Relaxed surfaces of ZnGaLiSi3S3 (Pmc21)

Miller indices refer to the conventional cell with roughly a = 3.8 Å, b = 60.3 Å, c = 6.3 Å. A slab's termination, or an adsorbate's site, needn't be the most stable one. Unless it was free, the lattice is the bulk crystal's, which may come from another functional.

A (101) slab (32 Ga, 32 Li, 96 S, 96 Si and 32 Zn atoms), relaxed in r2SCAN+rVV10 with the first 108 atoms held:
288
Lattice="7.329 0 0 0 60.1859 0 0 0 26.9196" pbc="T T F"
Zn 5.267 1.108 11.288
Zn 1.608 2.174 11.291
Ga 5.227 7.653 11.264
Li 1.665 8.823 11.325
Ga 5.339 14.358 11.331
Li 1.667 15.544 11.327
Li 1.668 42.341 11.328
Ga 5.343 47.918 11.334
Li 1.676 49.143 11.332
Zn 5.337 54.663 11.33
Zn 1.589 55.802 11.28
Ga 5.439 41.132 11.392
Si 5.582 21.174 11.477
Si 1.934 22.365 11.487
Si 5.582 27.845 11.478
Si 1.918 29.009 11.478
Si 5.585 34.502 11.479
Si 1.919 35.68 11.478
S 2.29 4.349 11.701
S 5.98 5.486 11.716
S 2.283 11.137 11.697
S 2.284 17.836 11.698
S 2.281 44.686 11.696
S 2.277 51.502 11.693
S 6.006 52.535 11.732
S 2.295 57.977 11.704
S 5.958 59.113 11.703
S 6.069 12.253 11.77
S 6.12 19.09 11.801
S 6.069 45.817 11.77
Si 2.598 24.569 11.886
Si 6.263 25.633 11.886
Si 2.596 31.217 11.885
Si 6.26 32.297 11.885
Si 2.611 37.894 11.894
Si 6.258 38.948 11.883
Zn 4.282 4.384 12.898
Zn 0.7 5.522 12.948
Li 4.368 11.043 12.95
Li 4.361 17.845 12.945
Li 4.359 44.642 12.945
Ga 0.702 45.828 12.949
Li 4.357 51.363 12.943
Ga 0.59 52.533 12.882
Zn 4.301 58.011 12.909
Zn 0.63 59.078 12.906
Ga 0.706 12.268 12.951
Ga 0.803 19.053 13.009
Si 4.612 24.506 13.096
Si 0.948 25.684 13.097
Si 4.61 31.177 13.095
Si 0.946 32.341 13.095
Si 4.626 37.821 13.105
Si 0.945 39.012 13.095
S 1.321 1.073 13.321
S 4.988 2.209 13.322
S 1.369 7.651 13.35
S 4.969 8.684 13.311
S 4.974 15.5 13.314
S 4.977 42.349 13.315
S 4.976 49.049 13.315
S 1.343 54.7 13.334
S 4.983 55.837 13.319
S 1.432 14.369 13.388
S 1.483 41.096 13.418
S 1.433 47.933 13.388
Si 1.621 21.238 13.501
Si 5.303 22.292 13.512
Si 1.624 27.889 13.503
Si 5.288 28.969 13.503
Si 1.626 34.552 13.504
Si 5.29 35.617 13.504
Zn 3.323 1.108 14.524
Zn 6.993 2.174 14.527
Ga 3.283 7.653 14.5
Zn 6.974 55.802 14.516
Li 7.049 8.823 14.561
Ga 3.394 14.358 14.567
Li 7.052 15.544 14.562
Ga 3.495 41.132 14.627
Li 7.053 42.341 14.563
Ga 3.399 47.918 14.569
Li 7.061 49.143 14.568
Zn 3.393 54.663 14.566
Si 3.638 21.174 14.713
Si 7.318 22.365 14.723
Si 3.638 27.845 14.713
Si 7.303 29.009 14.713
Si 3.641 34.502 14.715
Si 7.304 35.68 14.714
S 0.346 4.349 14.937
S 0.339 11.137 14.933
S 0.34 17.836 14.933
S 0.337 44.686 14.931
S 0.333 51.502 14.929
S 0.351 57.977 14.94
S 4.014 59.113 14.939
S 4.035 5.486 14.952
S 4.125 12.253 15.006
S 4.176 19.09 15.036
S 4.125 45.817 15.006
S 4.061 52.535 14.967
Si 0.654 24.569 15.122
Si 4.318 25.633 15.122
Si 0.651 31.217 15.12
Si 4.316 32.297 15.12
Si 0.666 37.894 15.129
Si 4.314 38.948 15.119
Si 5.194 20.786 7.104
Si 1.488 29.677 7.169
Si 5.201 33.537 7.183
Ga 6.387 39.017 7.472
Si 1.548 23.222 7.602
Si 5.136 27.336 7.835
Si 1.564 35.785 7.849
Ga 0.954 7.733 7.904
Si 3.688 29.249 8.043
Si 3.808 22.66 8.1
Si 0.147 27.757 8.118
Si 0.027 33.998 8.079
Si 3.871 35.352 8.126
S 1.056 19.456 8.201
Si 0.051 21.41 8.151
S 4.437 4.674 8.301
S 0.855 5.351 8.32
S 4.572 18.736 8.27
S 0.749 52.329 8.283
Zn 6.169 53.613 8.261
Zn 4.709 55.565 8.34
S 4.441 57.849 8.252
S 0.696 58.77 8.271
S 1.002 11.898 8.39
S 0.988 45.389 8.397
S 4.653 11.705 8.496
Si 4.698 31.474 8.542
Si 1.034 31.808 8.547
Si 1.094 38.011 8.507
S 4.646 45.161 8.527
Si 4.652 24.939 8.576
Si 1.003 25.431 8.578
Si 4.656 37.556 8.62
Li 4.51 49.449 8.561
S 4.438 51.754 8.557
Li 4.667 16.28 8.678
Li 4.915 9.278 8.822
Li 5.008 42.705 8.822
Zn 0.291 0.513 9.031
Zn 3.864 2.752 8.985
Ga 6.484 12.869 9.144
Ga 6.473 46.335 9.203
Zn 6.4 4.744 9.522
Li 6.589 18.724 9.506
Zn 2.65 58.425 9.463
Ga 2.577 52.568 9.596
Zn 2.695 5.56 9.674
Ga 2.808 12.383 9.715
S 6.755 15.073 9.701
Ga 2.813 19.348 9.74
Si 2.99 38.811 9.72
Ga 2.797 45.883 9.708
S 6.744 48.56 9.674
Zn 6.27 57.893 9.665
Si 2.93 32.274 9.85
Li 6.515 51.368 9.768
Si 6.574 24.56 9.862
Si 2.921 25.744 9.885
Si 6.591 31.087 9.878
S 3.224 0.982 10.022
S 3.375 7.792 9.977
S 6.877 8.581 10.02
Si 6.568 37.603 9.955
S 3.456 40.952 9.964
S 6.927 42.064 9.993
S 6.903 2.284 10.057
S 3.371 14.531 10.115
S 3.283 54.728 10.113
S 6.963 55.741 10.084
Si 3.635 21.515 10.222
Si 3.625 27.982 10.178
Si 7.254 28.855 10.242
Si 7.32 35.391 10.182
S 3.34 48.01 10.154
Li 0.217 10.722 10.342
Si 7.235 22.335 10.293
Si 3.558 34.497 10.308
Li 0.202 44.208 10.358
Zn 2.369 4.278 16.075
Ga 6.129 12.352 16.132
Ga 6.014 52.591 16.069
Zn 2.371 57.981 16.147
Zn 6.033 59.113 16.137
Zn 6.124 5.588 16.194
Ga 6.224 19.202 16.243
Li 2.47 44.465 16.191
Ga 6.112 45.869 16.169
Li 2.404 51.384 16.205
Si 6.345 25.694 16.317
Si 2.704 37.761 16.324
S 3.035 8.746 16.449
Li 2.394 11.145 16.378
S 3.373 15.536 16.431
Si 2.574 24.718 16.445
Si 2.618 31.266 16.412
Si 6.303 32.176 16.351
Si 6.279 38.815 16.438
S 2.988 2.148 16.544
S 3.021 49.045 16.479
S 6.644 1.14 16.555
S 6.822 14.448 16.608
Li 2.218 17.626 16.619
S 3.023 42.148 16.604
S 6.754 47.968 16.599
S 6.701 54.739 16.564
S 2.985 55.804 16.556
S 6.717 7.759 16.747
Si 3.387 22.51 16.667
Si 6.991 27.92 16.745
Si 3.353 29.04 16.716
Si 6.953 34.404 16.686
Si 3.304 35.533 16.741
Si 7.042 21.435 16.821
S 6.822 40.867 16.795
Ga 1.571 14.777 17.588
Ga 1.423 7.655 17.701
Ga 1.416 47.965 17.818
Zn 4.95 55.797 17.837
Zn 1.262 1.151 17.912
Zn 4.929 2.11 17.893
Li 4.948 8.909 17.942
Li 5.034 49.16 17.939
Si 5.341 22.587 17.958
Si 1.595 28.3 18.025
Si 1.541 34.665 17.999
Si 5.191 35.051 18.047
Zn 1.372 54.736 17.984
S 1.954 5.411 18.062
S 5.661 11.296 18.115
Si 1.626 22.033 18.114
Si 5.257 28.748 18.067
Ga 1.496 41.024 18.112
Li 5.008 42.146 18.115
S 5.689 44.703 18.104
S 2.115 45.775 18.114
S 5.751 51.523 18.1
S 5.611 4.44 18.178
S 5.696 58.008 18.162
S 2.031 59.122 18.155
S 2.099 52.537 18.264
S 2.089 12.666 18.417
S 5.408 18.544 18.395
Si 2.346 38.71 18.445
Si 6.145 24.819 18.495
Si 6.088 31.067 18.468
Si 6.087 37.236 18.489
Li 6.086 15.854 18.61
Si 2.64 26.146 18.598
Si 2.579 32.501 18.561
S 1.144 16.57 18.803
Si 1.143 24.337 18.777
Si 1.095 30.651 18.772
Ga 4.438 20.546 18.912
Ga 4.169 46.23 18.864
Ga 4.169 52.954 18.859
Zn 0.358 3.945 19.028
Zn 4.019 5.826 18.983
Ga 4.252 12.911 18.95
Si 1.008 36.834 19.004
Zn 0.498 57.629 19.009
Zn 4.152 59.505 19.008
Li 0.426 18.681 19.251
Si 4.56 38.825 19.303
Li 0.525 44.428 19.327
Si 4.763 32.964 19.447
Li 0.55 51.101 19.364
S 2.207 20.48 19.529
Si 4.789 26.661 19.455
Li 7.124 12.751 19.582
S 1.921 8.45 19.767
S 1.236 42.294 19.817
S 1.128 48.874 19.772
S 4.676 1.226 19.921
S 1.062 2.124 19.925
S 3.933 7.855 19.912
S 4.766 54.767 19.858
S 4.599 47.986 19.966
S 0.995 55.748 19.951
S 5.221 40.526 20.085
S 5.317 14.225 20.23

A (122) slab (40 Ga, 40 Li, 120 S, 120 Si and 40 Zn atoms), relaxed in r2SCAN+rVV10 with the first 133 atoms held:
360
Lattice="9.8215 0 0 -4.0182 60.3793 0 0 0 25.9865" pbc="T T F"
S -0.138 18.029 10.81
Zn 2.246 56.116 10.818
Si -0.399 22.568 10.859
S -2.147 49.335 10.898
Ga 7.781 12.425 11.026
Si 4.501 24.703 11.017
Si 6.456 32.517 11.041
Si 1.04 39.259 10.972
Ga 5.844 41.383 11.014
Zn -2.651 58.316 11.012
S 3.345 5.619 11.053
S 2.759 51.779 11.089
S 8.276 7.775 11.249
Ga 2.867 14.508 11.19
Si 1.548 34.765 11.224
Ga 0.858 46.071 11.3
Zn 6.278 2.272 11.36
Si -0.411 29.192 11.376
S -2.142 56.1 11.448
Zn 1.353 4.476 11.52
Si 5.017 22.446 11.458
Si 4.5 31.352 11.549
Ga 5.772 48.153 11.471
Si 0.096 24.717 11.629
Si 6.455 39.146 11.571
S 1.441 41.298 11.62
S 2.772 58.233 11.623
S 3.412 12.358 11.675
Ga 7.853 19.182 11.655
Ga 0.775 52.762 11.736
S 8.323 14.467 11.843
Li 6.32 8.896 11.942
Si -0.41 35.841 11.911
S 1.88 2.257 11.977
Si 3.049 21.285 11.952
Si 5.006 29.103 11.979
S 6.314 46.008 11.952
Zn 5.768 54.878 12.005
S 6.787 4.391 12.143
Li 1.418 11.107 12.129
Si 4.512 37.974 12.095
S 1.403 48.116 12.121
Si 0.095 31.344 12.158
Li -0.597 42.498 12.219
S 3.45 19.169 12.267
Si 7.962 25.781 12.316
Zn 0.805 59.283 12.295
Li 4.313 44.792 12.402
S 6.266 52.709 12.432
Zn 9.734 1.113 12.473
S 1.866 8.713 12.478
Li 6.322 15.595 12.481
Si 3.049 27.934 12.486
Si 5.007 35.73 12.512
Si -1.358 21.301 12.562
S 1.336 54.868 12.582
S 6.782 11.157 12.68
Li 1.412 17.888 12.667
Si 0.106 37.999 12.706
Si -1.862 32.416 12.846
S 4.773 42.463 12.77
Li -0.592 49.278 12.77
Zn 4.875 5.508 12.888
Si 3.557 25.682 12.917
Li 4.311 51.492 12.937
S -3.591 59.268 12.916
Ga -0.118 7.64 12.96
S 1.869 15.506 13.027
Si 3.051 34.57 13.021
S -0.14 44.793 12.955
S 5.338 1.029 13.088
Si -1.356 27.93 13.096
S 6.782 17.835 13.217
Zn -0.656 55.922 13.225
Si 6.521 22.374 13.265
S 4.772 49.141 13.305
Ga 4.879 12.232 13.433
Si 1.599 24.51 13.424
Si 3.555 32.323 13.448
Si -1.862 39.066 13.379
Ga 2.942 41.19 13.421
Zn 4.269 58.123 13.419
S 0.444 5.426 13.46
S -0.143 51.586 13.496
Ga -0.035 14.315 13.596
Si -1.354 34.572 13.631
S 5.374 7.582 13.656
Ga -2.044 45.878 13.706
Zn 3.376 2.079 13.766
Si 6.509 28.999 13.783
Zn 8.273 4.283 13.926
Si 2.115 22.253 13.865
Ga 2.87 47.96 13.877
S 4.778 55.907 13.854
Si 7.016 24.524 14.035
Si 1.598 31.159 13.956
Si 3.553 38.953 13.978
S -1.46 41.105 14.027
S -0.129 58.04 14.03
S 0.511 12.165 14.081
Ga 4.951 18.988 14.062
Ga -2.127 52.569 14.143
Li 3.418 8.702 14.349
S 5.421 14.273 14.25
Si 6.51 35.648 14.317
S 8.8 2.064 14.383
Si 0.147 21.092 14.359
Si 2.104 28.91 14.385
S 3.412 45.815 14.359
Zn 2.866 54.685 14.412
Li 8.337 10.914 14.536
Si 1.61 37.781 14.501
S -1.498 47.923 14.528
S 3.885 4.198 14.55
Si 7.015 31.151 14.565
Li 6.323 42.305 14.626
S 0.549 18.976 14.673
Si 5.06 25.588 14.722
Zn -2.097 59.09 14.702
Li 1.411 44.599 14.809
S 3.365 52.516 14.839
Zn 6.832 0.92 14.879
S 8.786 8.52 14.885
Li 3.42 15.402 14.888
Si 0.148 27.741 14.893
Si 2.106 35.537 14.919
Si 5.562 21.108 14.968
S -1.565 54.675 14.989
S 3.88 10.964 15.087
Li 8.332 17.695 15.074
Si 7.026 37.806 15.112
S 1.872 42.27 15.177
Li 6.328 49.085 15.177
S 5.057 14.253 6.67
Li -0.213 49.707 6.74
S 7.775 2.677 7.06
Li 6.196 12.053 7.064
Si 6.273 35.719 7.051
S 2.963 4.798 7.18
Si 0.731 30.532 7.228
Si 5.766 30.851 7.207
S -2.158 48.586 7.158
Li 2.982 13.867 7.45
Si 1.309 38.631 7.367
S 2.563 53.027 7.366
S -0.297 20.08 7.496
Li 3.677 43.029 7.508
S -2.458 55.354 7.536
S 7.181 9.499 7.573
S 1.946 47.197 7.557
S 2.649 11.524 7.846
Si -0.348 26.288 7.77
Li 7.592 18.438 7.909
Li 2.962 9.23 7.962
Si -0.429 28.684 7.992
Si -1.157 34.983 8.011
Si 0.763 36.473 8.027
S 0.916 42.881 7.955
S 5.006 44.868 7.999
Li 0.519 45.245 7.965
S 2.328 59.605 7.976
Zn 6.241 1.499 8.065
S 1.487 1.58 8.108
Si -0.118 22.091 8.133
Si 4.542 28.85 8.115
Si 5.697 37.712 8.114
Li 5.811 49.669 8.108
Si 4.967 26.479 8.169
Si 2.246 22.901 8.28
Si 4.469 32.395 8.322
Zn 1.358 5.651 8.357
S 3.129 19.05 8.352
Si 3.708 39.088 8.432
Zn -3.347 60.022 8.393
S 7.602 16.266 8.476
Si 7.295 25.415 8.49
Si -0.497 32.519 8.461
S 1.131 48.867 8.549
Zn 0.943 53.839 8.503
S 6.378 5.84 8.598
Ga 6.081 8.024 8.63
Ga 5.902 14.874 8.611
Si 3.689 21.09 8.557
Si 4.687 34.781 8.64
S 5.746 51.957 8.688
Zn 5.632 55.852 8.704
Zn 9.203 2.506 8.762
S 1.279 7.891 8.823
Si 2.293 29.471 8.834
Zn 4.338 4.744 8.933
Si 7.729 23.061 8.925
Ga 3.64 46.303 8.935
Si 7.226 31.547 9.049
Si -0.324 39.324 9.024
S 4.344 41.113 8.981
Ga -0.626 41.711 8.961
S 0.804 56.212 9.034
Zn 0.709 58.484 8.986
Si 3.092 25.059 9.136
Ga -1.169 48.219 9.071
Li 8.988 9.045 9.208
Ga 1.196 12.311 9.224
Ga 3.791 52.745 9.208
S 6.426 12.711 9.312
S 5.582 58.269 9.268
S 1.441 14.523 9.363
Ga 0.982 19.469 9.383
Si 2.585 35.826 9.398
Si 5.888 21.521 9.466
Zn -1.337 55.251 9.472
S 4.821 2.504 9.591
Si 7.854 29.351 9.586
Si -2.366 38.196 9.626
Li 4.418 11.449 9.666
Li 6.799 45.024 9.678
S -0.773 46.075 9.692
S 4.45 48.304 9.663
S -0.11 4.567 9.762
S 6.475 19.472 9.77
Si 0.982 26.027 9.788
Si 2.899 31.525 9.806
Li 2.386 42.699 9.894
S -0.599 53.003 9.95
Zn 3.635 59.508 9.874
Zn 2.83 1.405 9.983
S 4.544 8.971 10.036
Li -0.612 15.701 9.995
Si 5.865 28.196 10.047
Si -1.863 35.916 10.083
Li 4.477 18.064 10.242
Si 1.62 21.636 10.188
S 4.215 54.976 10.203
Si 2.988 37.989 10.335
S -2.213 42.698 10.289
Zn 7.776 5.685 10.437
S -0.231 11.135 10.403
Si 0.924 32.652 10.399
Li 2.529 49.455 10.455
Li -2.644 51.672 10.466
S -0.706 59.493 10.48
Ga 2.661 7.756 10.586
S 4.678 15.718 10.558
Si 6.429 25.949 10.563
Si 1.567 28.131 10.647
Si 5.983 34.756 10.632
S 2.7 44.996 10.632
S 8.282 1.239 10.664
Zn 1.948 5.265 15.219
Ga 6.84 7.493 15.309
Si 0.634 25.501 15.311
Si 5.031 32.17 15.304
S 6.844 44.573 15.348
S -0.993 15.337 15.445
Si 0.171 34.327 15.382
S 3.354 59.097 15.378
S 2.375 0.86 15.458
Si 5.668 27.695 15.546
Si 3.65 22.37 15.613
S 3.965 17.67 15.658
S 1.844 49.01 15.745
Li -0.435 50.461 15.664
Zn -3.551 55.699 15.663
Ga 1.996 12.019 15.848
Si -1.357 24.392 15.85
Si 5.003 38.804 15.792
S 7.247 5.226 15.883
Si 0.738 32.086 15.884
Ga 0.077 40.924 15.868
S -2.963 51.351 15.887
Zn 1.391 57.897 15.891
Ga 6.932 14.09 15.957
S 2.431 7.411 16.065
Si 5.584 34.302 16.127
Ga 4.935 45.653 16.083
Zn 0.383 1.779 16.245
Si 3.654 28.749 16.175
S 1.86 55.642 16.245
Si -0.856 22.128 16.26
Si -1.23 30.91 16.328
Ga -0.083 47.658 16.34
S 5.401 40.847 16.406
S -3 57.848 16.414
Zn 5.159 4.189 16.483
S 7.424 11.963 16.462
Ga 2.295 19.006 16.512
Si 3.971 24.543 16.535
Si 0.618 38.627 16.476
Ga 2.204 51.383 16.505
Ga 4.971 52.485 16.544
S 2.487 14.142 16.674
S 5.679 1.883 16.827
S 0.896 3.969 16.848
Si 3.537 35.348 16.819
S 0.512 45.555 16.816
Zn 3.978 0.249 16.882
Si 6.894 21.067 16.913
Si -0.606 28.712 16.891
S 5.45 47.684 16.917
Zn -0.091 54.457 16.93
Li 0.407 8.519 17.106
Li 5.362 10.81 17.124
Si 4.287 30.82 17.114
Si -1.394 37.384 17.089
Ga 4.275 7.171 17.23
Li 3.31 42.157 17.17
S 0.29 52.177 17.211
Zn 8.989 5.458 17.335
S 6.084 8.383 17.283
S 7.629 19.033 17.35
Li -1.516 44.215 17.288
Zn 4.86 58.758 17.322
Li 0.52 15.451 17.382
Li 5.658 17.386 17.371
Si 1.823 25.435 17.367
Si -0.7 35.009 17.418
S 5.428 54.484 17.44
S 1 10.832 17.468
Si 2.911 21.208 17.454
Si 7.108 27.75 17.48
Si 2.05 27.844 17.646
Li 3.531 48.805 17.647
Si 4.416 37.486 17.699
S -1.091 41.782 17.674
S 4.036 44.377 17.719
Zn 3.62 55.872 17.718
Zn 7.473 1.108 17.775
Ga -0.511 12.602 17.822
S 6.013 15.098 17.799
Si 2.051 31.523 17.83
Si 1.64 33.939 17.789
Ga 7.131 40.188 17.826
Zn -1.255 57.284 17.831
Ga 4.309 13.613 17.947
Si 5.787 23.872 17.89
Si 7.766 25.265 17.948
Si 7.052 31.524 17.94
Si 2.521 38.871 17.939
S 0.492 58.768 17.869
Si 7.052 33.895 17.977
S -1.002 48.753 18.042
Li -1.635 51.042 18.006
S 3.846 51.174 18.018
S 9.504 0.587 18.09
S 1.152 17.846 18.14
Si 0.677 22.03 18.075
Ga 2.534 46.164 18.108
Zn 1.903 5.529 18.299
Ga -0.149 19.689 18.273
Ga -2.516 46.78 18.293
S 4.214 5.256 18.382
Si 5.239 21.726 18.523
Si 0.822 29.476 18.74
Si 5.859 29.716 18.729
S -1.054 55.324 18.749
Si 6.773 37.98 18.832
S 0.101 6.745 18.853
S 4.404 11.826 19.034
S 2.641 40.565 18.983
S 3.853 57.653 18.957
Si 0.279 24.359 19.054
